Relaxed surfaces of SrGa12O19 (P63/mmc)

Miller indices refer to the conventional cell with roughly a = 5.8 Å, c = 22.8 Å. A slab's termination, or an adsorbate's site, needn't be the most stable one. Unless it was free, the lattice is the bulk crystal's, which may come from another functional.

A (10-10) slab with F added as an adsorbate (1 F, 48 Ga, 76 O and 4 Sr atoms, net moment 1 μB), relaxed in r2SCAN with the first 90 atoms held:
129
Lattice="5.7988 0 0 0 22.7779 0 0 0 27.1179" pbc="T T F"
Sr 3.267 5.694 6.519
O 0.084 5.694 6.737
O 2.077 3.603 7.15
O 2.077 7.786 7.15
O 5.099 2.579 7.326
O 5.099 8.81 7.326
Ga 0.407 4.251 7.97
Ga 0.407 7.138 7.97
Ga 3.31 2.678 8.069
Ga 3.31 8.711 8.069
Ga 5.76 0.876 8.175
Ga 5.76 10.513 8.175
O 5.776 12.534 8.18
O 5.776 21.632 8.18
O 2.892 12.762 8.299
O 2.892 21.405 8.299
O 4.282 5.694 8.689
O 1.565 1.205 8.994
O 1.565 10.184 8.994
Ga 1.375 13.668 9.008
Ga 4.405 13.682 9.012
Ga 1.375 20.499 9.008
Ga 4.405 20.484 9.012
O 4.178 1.165 9.107
O 1.227 5.694 9.075
O 4.178 10.224 9.107
Ga 2.899 0 9.798
O 0 3.422 9.843
O 2.899 3.42 9.798
Ga 2.899 5.694 9.798
O 0 7.967 9.843
O 2.899 7.969 9.798
Ga 2.899 11.389 9.798
O 0 14.811 9.753
O 2.899 14.809 9.798
Ga 2.899 17.083 9.798
O 0 19.356 9.753
O 2.899 19.358 9.798
Ga 1.437 2.495 10.642
Ga 4.362 2.495 10.642
Ga 1.437 8.894 10.642
Ga 4.362 8.894 10.642
O 1.548 12.586 10.578
O 4.251 12.586 10.578
O 1.548 21.58 10.578
O 4.251 21.58 10.578
O 1.314 17.083 10.713
O 4.485 17.083 10.713
O 2.899 1.198 11.359
O 2.899 10.191 11.359
O 0 1.259 11.472
Sr 0 5.694 11.472
O 0 10.13 11.472
Ga 0 12.01 11.472
Ga 2.899 13.884 11.487
Ga 0 15.716 11.472
Ga 0 18.451 11.472
Ga 2.899 20.283 11.487
Ga 0 22.157 11.472
O 2.899 5.694 11.629
O 1.411 3.422 12.286
O 4.388 3.422 12.286
O 1.411 7.967 12.286
O 4.388 7.967 12.286
O 1.489 14.811 12.331
O 4.31 14.811 12.331
O 1.489 19.356 12.331
O 4.31 19.356 12.331
O 0 17.083 12.989
Ga 2.899 0.621 13.146
Ga 0 2.495 13.131
Ga 2.899 4.327 13.146
Ga 2.899 7.062 13.146
Ga 0 8.894 13.131
Ga 2.899 10.768 13.146
O 2.899 12.648 13.146
Sr 2.899 17.083 13.146
O 2.899 21.519 13.146
O 0 12.586 13.259
O 0 21.58 13.259
O 1.586 5.694 13.904
O 4.213 5.694 13.904
O 1.352 1.198 14.04
O 4.447 1.198 14.04
O 1.352 10.191 14.04
O 4.447 10.191 14.04
Ga 1.462 13.884 13.976
Ga 4.336 13.884 13.976
Ga 1.462 20.283 13.976
Ga 4.336 20.283 13.976
Ga 0 5.918 14.64
O 2.9 3.366 14.822
O 0.057 14.769 14.838
O 2.934 14.784 14.836
Ga 5.775 17.255 14.784
O 2.894 19.319 14.783
O 5.782 19.255 14.754
O 0 3.585 14.948
O 5.791 7.857 14.945
Ga 5.715 11.417 14.89
Ga 0.001 22.728 14.983
O 2.887 8.029 15.119
O 1.269 12.522 15.538
Ga 1.434 2.429 15.613
Ga 4.365 2.428 15.613
O 4.412 12.578 15.604
O 1.322 21.445 15.614
O 4.475 21.455 15.62
Ga 4.262 9.136 15.694
Ga 1.502 9.154 15.679
O 4.228 16.979 15.691
O 1.439 17.057 15.771
O 0.001 1.371 16.293
O 5.773 10.023 16.343
O 2.872 10.284 16.527
Ga 2.855 12.2 16.482
Ga 2.888 18.131 16.5
Ga 5.773 20.138 16.467
Ga 0.546 14.066 16.56
O 2.9 2.302 16.818
Ga 3.439 15.395 16.751
Ga 2.881 20.86 16.805
O 2.303 13.835 17.349
O 1.52 19.48 17.316
O 4.214 19.461 17.274
O 5.121 14.915 17.545
O 2.835 16.766 17.879
Sr 0.322 17.178 18.01
F 2.894 22.175 17.974

A (10-10) slab with F added as an adsorbate (1 F, 48 Ga, 76 O and 4 Sr atoms, net moment 0.9 μB), relaxed in r2SCAN with the first 90 atoms held:
129
Lattice="5.7988 0 0 0 22.7779 0 0 0 27.1179" pbc="T T F"
Sr 3.267 5.694 6.519
O 0.084 5.694 6.737
O 2.077 3.603 7.15
O 2.077 7.786 7.15
O 5.099 2.579 7.326
O 5.099 8.81 7.326
Ga 0.407 4.251 7.97
Ga 0.407 7.138 7.97
Ga 3.31 2.678 8.069
Ga 3.31 8.711 8.069
Ga 5.76 0.876 8.175
Ga 5.76 10.513 8.175
O 5.776 12.534 8.18
O 5.776 21.632 8.18
O 2.892 12.762 8.299
O 2.892 21.405 8.299
O 4.282 5.694 8.689
O 1.565 1.205 8.994
O 1.565 10.184 8.994
Ga 1.375 13.668 9.008
Ga 4.405 13.682 9.012
Ga 1.375 20.499 9.008
Ga 4.405 20.484 9.012
O 4.178 1.165 9.107
O 1.227 5.694 9.075
O 4.178 10.224 9.107
Ga 2.899 0 9.798
O 0 3.422 9.843
O 2.899 3.42 9.798
Ga 2.899 5.694 9.798
O 0 7.967 9.843
O 2.899 7.969 9.798
Ga 2.899 11.389 9.798
O 0 14.811 9.753
O 2.899 14.809 9.798
Ga 2.899 17.083 9.798
O 0 19.356 9.753
O 2.899 19.358 9.798
Ga 1.437 2.495 10.642
Ga 4.362 2.495 10.642
Ga 1.437 8.894 10.642
Ga 4.362 8.894 10.642
O 1.548 12.586 10.578
O 4.251 12.586 10.578
O 1.548 21.58 10.578
O 4.251 21.58 10.578
O 1.314 17.083 10.713
O 4.485 17.083 10.713
O 2.899 1.198 11.359
O 2.899 10.191 11.359
O 0 1.259 11.472
Sr 0 5.694 11.472
O 0 10.13 11.472
Ga 0 12.01 11.472
Ga 2.899 13.884 11.487
Ga 0 15.716 11.472
Ga 0 18.451 11.472
Ga 2.899 20.283 11.487
Ga 0 22.157 11.472
O 2.899 5.694 11.629
O 1.411 3.422 12.286
O 4.388 3.422 12.286
O 1.411 7.967 12.286
O 4.388 7.967 12.286
O 1.489 14.811 12.331
O 4.31 14.811 12.331
O 1.489 19.356 12.331
O 4.31 19.356 12.331
O 0 17.083 12.989
Ga 2.899 0.621 13.146
Ga 0 2.495 13.131
Ga 2.899 4.327 13.146
Ga 2.899 7.062 13.146
Ga 0 8.894 13.131
Ga 2.899 10.768 13.146
O 2.899 12.648 13.146
Sr 2.899 17.083 13.146
O 2.899 21.519 13.146
O 0 12.586 13.259
O 0 21.58 13.259
O 1.586 5.694 13.904
O 4.213 5.694 13.904
O 1.352 1.198 14.04
O 4.447 1.198 14.04
O 1.352 10.191 14.04
O 4.447 10.191 14.04
Ga 1.462 13.884 13.976
Ga 4.336 13.884 13.976
Ga 1.462 20.283 13.976
Ga 4.336 20.283 13.976
O 2.925 19.295 14.738
Ga 0 5.528 14.841
O 0.087 14.917 14.848
O 2.924 14.871 14.787
Ga 5.78 17.064 14.817
O 0.025 19.285 14.781
O 5.792 3.401 14.889
O 5.797 8.024 14.888
Ga 5.727 11.373 14.892
Ga 5.716 22.766 14.893
O 2.891 8.055 15.134
O 2.885 3.321 15.203
O 1.261 12.591 15.487
O 1.231 21.549 15.498
O 4.466 12.709 15.642
Ga 1.481 2.226 15.691
Ga 4.305 2.279 15.695
Ga 1.464 9.11 15.663
Ga 4.326 9.071 15.673
O 4.174 17.033 15.685
O 4.444 21.454 15.662
O 1.356 17.446 16.012
O 5.765 1.281 16.365
O 5.773 10.117 16.372
O 2.856 0.963 16.493
O 2.874 10.36 16.489
Ga 2.845 12.209 16.456
Ga 0.397 13.995 16.549
Ga 3.154 18.537 16.536
Ga 0.274 20.066 16.521
Ga 2.801 21.867 16.464
F 5.789 5.659 16.605
Ga 3.357 15.436 16.63
O 2.21 13.93 17.296
O 2.073 20.085 17.271
O 4.807 19.136 17.445
O 4.997 14.959 17.507
O 2.663 16.888 17.729
Sr 0.16 17.119 18.117

A (10-10) slab with F added as an adsorbate (1 F, 48 Ga, 76 O and 4 Sr atoms, net moment 1 μB), relaxed in r2SCAN with the first 90 atoms held:
129
Lattice="5.7988 0 0 0 22.7779 0 0 0 27.1179" pbc="T T F"
Sr 3.267 5.694 6.519
O 0.084 5.694 6.737
O 2.077 3.603 7.15
O 2.077 7.786 7.15
O 5.099 2.579 7.326
O 5.099 8.81 7.326
Ga 0.407 4.251 7.97
Ga 0.407 7.138 7.97
Ga 3.31 2.678 8.069
Ga 3.31 8.711 8.069
Ga 5.76 0.876 8.175
Ga 5.76 10.513 8.175
O 5.776 12.534 8.18
O 5.776 21.632 8.18
O 2.892 12.762 8.299
O 2.892 21.405 8.299
O 4.282 5.694 8.689
O 1.565 1.205 8.994
O 1.565 10.184 8.994
Ga 1.375 13.668 9.008
Ga 4.405 13.682 9.012
Ga 1.375 20.499 9.008
Ga 4.405 20.484 9.012
O 4.178 1.165 9.107
O 1.227 5.694 9.075
O 4.178 10.224 9.107
Ga 2.899 0 9.798
O 0 3.422 9.843
O 2.899 3.42 9.798
Ga 2.899 5.694 9.798
O 0 7.967 9.843
O 2.899 7.969 9.798
Ga 2.899 11.389 9.798
O 0 14.811 9.753
O 2.899 14.809 9.798
Ga 2.899 17.083 9.798
O 0 19.356 9.753
O 2.899 19.358 9.798
Ga 1.437 2.495 10.642
Ga 4.362 2.495 10.642
Ga 1.437 8.894 10.642
Ga 4.362 8.894 10.642
O 1.548 12.586 10.578
O 4.251 12.586 10.578
O 1.548 21.58 10.578
O 4.251 21.58 10.578
O 1.314 17.083 10.713
O 4.485 17.083 10.713
O 2.899 1.198 11.359
O 2.899 10.191 11.359
O 0 1.259 11.472
Sr 0 5.694 11.472
O 0 10.13 11.472
Ga 0 12.01 11.472
Ga 2.899 13.884 11.487
Ga 0 15.716 11.472
Ga 0 18.451 11.472
Ga 2.899 20.283 11.487
Ga 0 22.157 11.472
O 2.899 5.694 11.629
O 1.411 3.422 12.286
O 4.388 3.422 12.286
O 1.411 7.967 12.286
O 4.388 7.967 12.286
O 1.489 14.811 12.331
O 4.31 14.811 12.331
O 1.489 19.356 12.331
O 4.31 19.356 12.331
O 0 17.083 12.989
Ga 2.899 0.621 13.146
Ga 0 2.495 13.131
Ga 2.899 4.327 13.146
Ga 2.899 7.062 13.146
Ga 0 8.894 13.131
Ga 2.899 10.768 13.146
O 2.899 12.648 13.146
Sr 2.899 17.083 13.146
O 2.899 21.519 13.146
O 0 12.586 13.259
O 0 21.58 13.259
O 1.586 5.694 13.904
O 4.213 5.694 13.904
O 1.352 1.198 14.04
O 4.447 1.198 14.04
O 1.352 10.191 14.04
O 4.447 10.191 14.04
Ga 1.462 13.884 13.976
Ga 4.336 13.884 13.976
Ga 1.462 20.283 13.976
Ga 4.336 20.283 13.976
Ga 0 5.784 14.658
O 2.944 14.837 14.761
O 5.797 14.804 14.801
Ga 0.048 16.723 14.779
O 2.951 19.342 14.803
O 5.791 3.52 14.942
Ga 5.718 11.414 14.946
O 0.071 19.409 14.864
Ga 5.711 22.771 14.898
O 5.792 7.791 14.951
O 2.895 7.977 14.99
O 2.887 3.379 15.074
O 1.317 12.604 15.413
O 1.276 21.655 15.518
Ga 1.478 2.288 15.649
Ga 1.475 9.041 15.621
O 1.659 16.987 15.624
O 4.409 21.575 15.619
Ga 4.293 2.318 15.662
Ga 4.257 9.073 15.652
O 4.375 17.151 15.767
O 4.38 12.515 15.896
O 5.771 1.355 16.342
O 5.771 9.973 16.298
Ga 3.178 15.767 16.426
O 2.872 1.152 16.512
O 2.838 10.081 16.521
Ga 2.845 22.037 16.472
Ga 3.457 18.855 16.604
Ga 0.514 20.153 16.573
Ga 2.574 11.953 16.696
Ga 0.067 13.571 16.942
F 1.664 15.011 17.347
O 2.295 20.358 17.319
O 4.649 14.91 17.416
O 5.069 19.261 17.528
O 2.608 17.478 17.592
O 1.287 12.508 17.896
Sr 0.187 16.908 17.899

A (10-10) slab with F added as an adsorbate (1 F, 48 Ga, 76 O and 4 Sr atoms, net moment 0.3 μB), relaxed in r2SCAN with the first 90 atoms held:
129
Lattice="5.7988 0 0 0 22.7779 0 0 0 27.1179" pbc="T T F"
Sr 3.267 5.694 6.519
O 0.084 5.694 6.737
O 2.077 3.603 7.15
O 2.077 7.786 7.15
O 5.099 2.579 7.326
O 5.099 8.81 7.326
Ga 0.407 4.251 7.97
Ga 0.407 7.138 7.97
Ga 3.31 2.678 8.069
Ga 3.31 8.711 8.069
Ga 5.76 0.876 8.175
Ga 5.76 10.513 8.175
O 5.776 12.534 8.18
O 5.776 21.632 8.18
O 2.892 12.762 8.299
O 2.892 21.405 8.299
O 4.282 5.694 8.689
O 1.565 1.205 8.994
O 1.565 10.184 8.994
Ga 1.375 13.668 9.008
Ga 4.405 13.682 9.012
Ga 1.375 20.499 9.008
Ga 4.405 20.484 9.012
O 4.178 1.165 9.107
O 1.227 5.694 9.075
O 4.178 10.224 9.107
Ga 2.899 0 9.798
O 0 3.422 9.843
O 2.899 3.42 9.798
Ga 2.899 5.694 9.798
O 0 7.967 9.843
O 2.899 7.969 9.798
Ga 2.899 11.389 9.798
O 0 14.811 9.753
O 2.899 14.809 9.798
Ga 2.899 17.083 9.798
O 0 19.356 9.753
O 2.899 19.358 9.798
Ga 1.437 2.495 10.642
Ga 4.362 2.495 10.642
Ga 1.437 8.894 10.642
Ga 4.362 8.894 10.642
O 1.548 12.586 10.578
O 4.251 12.586 10.578
O 1.548 21.58 10.578
O 4.251 21.58 10.578
O 1.314 17.083 10.713
O 4.485 17.083 10.713
O 2.899 1.198 11.359
O 2.899 10.191 11.359
O 0 1.259 11.472
Sr 0 5.694 11.472
O 0 10.13 11.472
Ga 0 12.01 11.472
Ga 2.899 13.884 11.487
Ga 0 15.716 11.472
Ga 0 18.451 11.472
Ga 2.899 20.283 11.487
Ga 0 22.157 11.472
O 2.899 5.694 11.629
O 1.411 3.422 12.286
O 4.388 3.422 12.286
O 1.411 7.967 12.286
O 4.388 7.967 12.286
O 1.489 14.811 12.331
O 4.31 14.811 12.331
O 1.489 19.356 12.331
O 4.31 19.356 12.331
O 0 17.083 12.989
Ga 2.899 0.621 13.146
Ga 0 2.495 13.131
Ga 2.899 4.327 13.146
Ga 2.899 7.062 13.146
Ga 0 8.894 13.131
Ga 2.899 10.768 13.146
O 2.899 12.648 13.146
Sr 2.899 17.083 13.146
O 2.899 21.519 13.146
O 0 12.586 13.259
O 0 21.58 13.259
O 1.586 5.694 13.904
O 4.213 5.694 13.904
O 1.352 1.198 14.04
O 4.447 1.198 14.04
O 1.352 10.191 14.04
O 4.447 10.191 14.04
Ga 1.462 13.884 13.976
Ga 4.336 13.884 13.976
Ga 1.462 20.283 13.976
Ga 4.336 20.283 13.976
Ga 0 5.881 14.681
O 2.945 14.894 14.771
Ga 5.717 17.052 14.826
O 2.953 19.283 14.825
Ga 5.723 -0.001 14.872
O 5.794 3.453 14.945
Ga 5.708 11.444 14.899
O 0.068 14.947 14.871
O 0.089 19.267 14.871
O 5.789 7.878 14.966
O 2.89 3.364 15.113
O 2.884 8.032 15.149
O 4.359 12.641 15.543
O 1.232 12.656 15.527
O 1.279 21.601 15.492
O 4.438 21.515 15.592
Ga 1.471 2.277 15.655
Ga 4.31 2.305 15.664
Ga 1.483 9.147 15.671
Ga 4.272 9.131 15.683
O 4.219 17.086 15.965
O 1.345 17.282 16.13
O 5.767 10.08 16.338
O 5.776 1.293 16.352
Ga 2.868 22.002 16.446
O 2.877 1.09 16.504
O 2.857 10.31 16.52
Ga 2.822 12.181 16.462
Ga 0.622 14.273 16.644
Ga 3.428 15.3 16.569
Ga 0.496 20.176 16.552
Ga 3.41 18.833 16.686
O 1.648 16.069 16.902
O 2.266 20.306 17.316
O 2.346 13.779 17.405
O 5.033 19.398 17.536
O 4.964 14.901 17.565
Sr 5.636 17.191 18.25
F 3.151 17.753 18.275

A (10-10) slab (48 Ga, 76 O and 4 Sr atoms), relaxed in r2SCAN with the first 90 atoms held:
128
Lattice="5.7988 0 0 0 22.7779 0 0 0 27.1179" pbc="T T F"
Sr 3.267 5.694 6.519
O 0.084 5.694 6.737
O 2.077 3.603 7.15
O 2.077 7.786 7.15
O 5.099 2.579 7.326
O 5.099 8.81 7.326
Ga 0.407 4.251 7.97
Ga 0.407 7.138 7.97
Ga 3.31 2.678 8.069
Ga 3.31 8.711 8.069
Ga 5.76 0.876 8.175
Ga 5.76 10.513 8.175
O 5.776 12.534 8.18
O 5.776 21.632 8.18
O 2.892 12.762 8.299
O 2.892 21.405 8.299
O 4.282 5.694 8.689
O 1.565 1.205 8.994
O 1.565 10.184 8.994
Ga 1.375 13.668 9.008
Ga 4.405 13.682 9.012
Ga 1.375 20.499 9.008
Ga 4.405 20.484 9.012
O 4.178 1.165 9.107
O 1.227 5.694 9.075
O 4.178 10.224 9.107
Ga 2.899 0 9.798
O 0 3.422 9.843
O 2.899 3.42 9.798
Ga 2.899 5.694 9.798
O 0 7.967 9.843
O 2.899 7.969 9.798
Ga 2.899 11.389 9.798
O 0 14.811 9.753
O 2.899 14.809 9.798
Ga 2.899 17.083 9.798
O 0 19.356 9.753
O 2.899 19.358 9.798
Ga 1.437 2.495 10.642
Ga 4.362 2.495 10.642
Ga 1.437 8.894 10.642
Ga 4.362 8.894 10.642
O 1.548 12.586 10.578
O 4.251 12.586 10.578
O 1.548 21.58 10.578
O 4.251 21.58 10.578
O 1.314 17.083 10.713
O 4.485 17.083 10.713
O 2.899 1.198 11.359
O 2.899 10.191 11.359
O 0 1.259 11.472
Sr 0 5.694 11.472
O 0 10.13 11.472
Ga 0 12.01 11.472
Ga 2.899 13.884 11.487
Ga 0 15.716 11.472
Ga 0 18.451 11.472
Ga 2.899 20.283 11.487
Ga 0 22.157 11.472
O 2.899 5.694 11.629
O 1.411 3.422 12.286
O 4.388 3.422 12.286
O 1.411 7.967 12.286
O 4.388 7.967 12.286
O 1.489 14.811 12.331
O 4.31 14.811 12.331
O 1.489 19.356 12.331
O 4.31 19.356 12.331
O 0 17.083 12.989
Ga 2.899 0.621 13.146
Ga 0 2.495 13.131
Ga 2.899 4.327 13.146
Ga 2.899 7.062 13.146
Ga 0 8.894 13.131
Ga 2.899 10.768 13.146
O 2.899 12.648 13.146
Sr 2.899 17.083 13.146
O 2.899 21.519 13.146
O 0 12.586 13.259
O 0 21.58 13.259
O 1.586 5.694 13.904
O 4.213 5.694 13.904
O 1.352 1.198 14.04
O 4.447 1.198 14.04
O 1.352 10.191 14.04
O 4.447 10.191 14.04
Ga 1.462 13.884 13.976
Ga 4.336 13.884 13.976
Ga 1.462 20.283 13.976
Ga 4.336 20.283 13.976
Ga 0 5.354 14.621
O 2.915 19.287 14.738
O 5.795 19.289 14.723
O 2.92 14.821 14.819
O 0.088 14.877 14.848
Ga 5.762 17.135 14.819
O 0.001 3.486 14.942
O 5.794 7.973 14.924
Ga 5.72 11.395 14.898
Ga 5.717 22.673 14.929
O 2.889 8.028 15.097
O 2.885 3.31 15.23
O 1.269 12.56 15.514
O 1.236 21.495 15.53
O 4.354 21.53 15.539
O 4.448 12.65 15.61
O 4.099 17.004 15.566
Ga 4.212 2.123 15.735
Ga 1.497 2.153 15.708
Ga 1.472 9.126 15.652
Ga 4.308 9.095 15.661
O 1.193 17.522 16.107
O 5.758 1.296 16.359
O 5.774 10.093 16.367
Ga 2.8 21.753 16.442
O 2.835 0.95 16.526
O 2.879 10.316 16.485
Ga 2.864 12.213 16.457
Ga 0.494 14.024 16.547
Ga 0.645 19.451 16.499
Ga 3.435 15.492 16.713
Ga 3.39 18.414 16.725
O 2.273 13.905 17.322
O 2.298 19.991 17.286
O 5.087 14.915 17.526
O 5.034 18.984 17.545
O 2.96 16.89 17.892
Sr 0.434 16.938 18.308

A (10-10) slab (48 Ga, 76 O and 4 Sr atoms), relaxed in HSE06+D4 with the first 90 atoms held:
128
Lattice="5.7988 0 0 0 22.7779 0 0 0 27.1179" pbc="T T F"
Sr 3.267 5.694 6.519
O 0.084 5.694 6.737
O 2.077 3.603 7.15
O 2.077 7.786 7.15
O 5.099 2.579 7.326
O 5.099 8.81 7.326
Ga 0.407 4.251 7.97
Ga 0.407 7.138 7.97
Ga 3.31 2.678 8.069
Ga 3.31 8.711 8.069
Ga 5.76 0.876 8.175
Ga 5.76 10.513 8.175
O 5.776 12.534 8.18
O 5.776 21.632 8.18
O 2.892 12.762 8.299
O 2.892 21.405 8.299
O 4.282 5.694 8.689
O 1.565 1.205 8.994
O 1.565 10.184 8.994
Ga 1.375 13.668 9.008
Ga 4.405 13.682 9.012
Ga 1.375 20.499 9.008
Ga 4.405 20.484 9.012
O 4.178 1.165 9.107
O 1.227 5.694 9.075
O 4.178 10.224 9.107
Ga 2.899 0 9.798
O 0 3.422 9.843
O 2.899 3.42 9.798
Ga 2.899 5.694 9.798
O 0 7.967 9.843
O 2.899 7.969 9.798
Ga 2.899 11.389 9.798
O 0 14.811 9.753
O 2.899 14.809 9.798
Ga 2.899 17.083 9.798
O 0 19.356 9.753
O 2.899 19.358 9.798
Ga 1.437 2.495 10.642
Ga 4.362 2.495 10.642
Ga 1.437 8.894 10.642
Ga 4.362 8.894 10.642
O 1.548 12.586 10.578
O 4.251 12.586 10.578
O 1.548 21.58 10.578
O 4.251 21.58 10.578
O 1.314 17.083 10.713
O 4.485 17.083 10.713
O 2.899 1.198 11.359
O 2.899 10.191 11.359
O 0 1.259 11.472
Sr 0 5.694 11.472
O 0 10.13 11.472
Ga 0 12.01 11.472
Ga 2.899 13.884 11.487
Ga 0 15.716 11.472
Ga 0 18.451 11.472
Ga 2.899 20.283 11.487
Ga 0 22.157 11.472
O 2.899 5.694 11.629
O 1.411 3.422 12.286
O 4.388 3.422 12.286
O 1.411 7.967 12.286
O 4.388 7.967 12.286
O 1.489 14.811 12.331
O 4.31 14.811 12.331
O 1.489 19.356 12.331
O 4.31 19.356 12.331
O 0 17.083 12.989
Ga 2.899 0.621 13.146
Ga 0 2.495 13.131
Ga 2.899 4.327 13.146
Ga 2.899 7.062 13.146
Ga 0 8.894 13.131
Ga 2.899 10.768 13.146
O 2.899 12.648 13.146
Sr 2.899 17.083 13.146
O 2.899 21.519 13.146
O 0 12.586 13.259
O 0 21.58 13.259
O 1.586 5.694 13.904
O 4.213 5.694 13.904
O 1.352 1.198 14.04
O 4.447 1.198 14.04
O 1.352 10.191 14.04
O 4.447 10.191 14.04
Ga 1.462 13.884 13.976
Ga 4.336 13.884 13.976
Ga 1.462 20.283 13.976
Ga 4.336 20.283 13.976
Ga 0.001 5.323 14.59
O 2.915 19.291 14.735
O 5.794 19.297 14.709
O 2.919 14.817 14.812
O 0.088 14.869 14.835
Ga 5.751 17.144 14.801
O 0.01 3.475 14.919
O 5.793 7.995 14.91
Ga 5.717 11.396 14.883
Ga 5.717 22.668 14.911
O 2.889 8.038 15.076
O 2.887 3.293 15.233
O 1.265 12.559 15.493
O 4.088 17.004 15.523
O 1.235 21.497 15.508
O 4.352 21.532 15.522
Ga 1.47 9.132 15.634
Ga 4.309 9.101 15.641
O 4.443 12.65 15.59
Ga 1.492 2.143 15.694
Ga 4.196 2.091 15.73
O 1.181 17.529 16.079
O 5.754 1.296 16.342
O 5.772 10.098 16.35
Ga 2.86 12.21 16.428
Ga 2.796 21.735 16.418
O 2.826 0.93 16.51
O 2.877 10.32 16.463
Ga 0.494 14.018 16.524
Ga 0.64 19.44 16.478
Ga 3.434 15.484 16.675
Ga 3.382 18.404 16.682
O 2.268 13.895 17.29
O 2.288 19.99 17.253
O 5.087 14.922 17.486
O 5.024 18.968 17.506
O 2.94 16.881 17.837
Sr 0.441 16.926 18.258

A (10-10) slab with F added as an adsorbate (1 F, 48 Ga, 76 O and 4 Sr atoms, net moment 1 μB), relaxed in HSE06+D4 with the first 90 atoms held:
129
Lattice="5.7988 0 0 0 22.7779 0 0 0 27.1179" pbc="T T F"
Sr 3.267 5.694 6.519
O 0.084 5.694 6.737
O 2.077 3.603 7.15
O 2.077 7.786 7.15
O 5.099 2.579 7.326
O 5.099 8.81 7.326
Ga 0.407 4.251 7.97
Ga 0.407 7.138 7.97
Ga 3.31 2.678 8.069
Ga 3.31 8.711 8.069
Ga 5.76 0.876 8.175
Ga 5.76 10.513 8.175
O 5.776 12.534 8.18
O 5.776 21.632 8.18
O 2.892 12.762 8.299
O 2.892 21.405 8.299
O 4.282 5.694 8.689
O 1.565 1.205 8.994
O 1.565 10.184 8.994
Ga 1.375 13.668 9.008
Ga 4.405 13.682 9.012
Ga 1.375 20.499 9.008
Ga 4.405 20.484 9.012
O 4.178 1.165 9.107
O 1.227 5.694 9.075
O 4.178 10.224 9.107
Ga 2.899 0 9.798
O 0 3.422 9.843
O 2.899 3.42 9.798
Ga 2.899 5.694 9.798
O 0 7.967 9.843
O 2.899 7.969 9.798
Ga 2.899 11.389 9.798
O 0 14.811 9.753
O 2.899 14.809 9.798
Ga 2.899 17.083 9.798
O 0 19.356 9.753
O 2.899 19.358 9.798
Ga 1.437 2.495 10.642
Ga 4.362 2.495 10.642
Ga 1.437 8.894 10.642
Ga 4.362 8.894 10.642
O 1.548 12.586 10.578
O 4.251 12.586 10.578
O 1.548 21.58 10.578
O 4.251 21.58 10.578
O 1.314 17.083 10.713
O 4.485 17.083 10.713
O 2.899 1.198 11.359
O 2.899 10.191 11.359
O 0 1.259 11.472
Sr 0 5.694 11.472
O 0 10.13 11.472
Ga 0 12.01 11.472
Ga 2.899 13.884 11.487
Ga 0 15.716 11.472
Ga 0 18.451 11.472
Ga 2.899 20.283 11.487
Ga 0 22.157 11.472
O 2.899 5.694 11.629
O 1.411 3.422 12.286
O 4.388 3.422 12.286
O 1.411 7.967 12.286
O 4.388 7.967 12.286
O 1.489 14.811 12.331
O 4.31 14.811 12.331
O 1.489 19.356 12.331
O 4.31 19.356 12.331
O 0 17.083 12.989
Ga 2.899 0.621 13.146
Ga 0 2.495 13.131
Ga 2.899 4.327 13.146
Ga 2.899 7.062 13.146
Ga 0 8.894 13.131
Ga 2.899 10.768 13.146
O 2.899 12.648 13.146
Sr 2.899 17.083 13.146
O 2.899 21.519 13.146
O 0 12.586 13.259
O 0 21.58 13.259
O 1.586 5.694 13.904
O 4.213 5.694 13.904
O 1.352 1.198 14.04
O 4.447 1.198 14.04
O 1.352 10.191 14.04
O 4.447 10.191 14.04
Ga 1.462 13.884 13.976
Ga 4.336 13.884 13.976
Ga 1.462 20.283 13.976
Ga 4.336 20.283 13.976
O 2.924 19.291 14.717
Ga 0.001 5.511 14.821
O 0.087 14.914 14.837
O 2.925 14.877 14.768
Ga 5.786 17.088 14.807
O 0.026 19.283 14.77
O 5.793 3.387 14.88
O 5.798 8.045 14.883
Ga 5.725 11.374 14.873
Ga 5.715 22.765 14.873
O 2.891 8.07 15.122
O 2.884 3.304 15.194
O 1.252 12.595 15.471
O 1.222 21.544 15.483
Ga 1.463 9.119 15.649
O 4.457 12.715 15.619
O 4.439 21.447 15.641
Ga 1.482 2.216 15.678
Ga 4.309 2.275 15.677
Ga 4.328 9.077 15.655
O 4.185 17.037 15.686
O 1.378 17.421 16.002
O 5.763 1.274 16.344
O 5.77 10.127 16.353
Ga 2.84 12.209 16.424
Ga 2.797 21.866 16.432
O 2.853 0.949 16.477
O 2.87 10.371 16.473
Ga 0.393 13.999 16.524
Ga 3.15 18.552 16.492
Ga 0.271 20.067 16.498
F 5.787 5.643 16.587
Ga 3.351 15.422 16.585
O 2.07 20.082 17.233
O 2.202 13.932 17.257
O 4.799 19.136 17.413
O 4.983 14.958 17.474
O 2.614 16.87 17.682
Sr 0.125 17.114 18.058
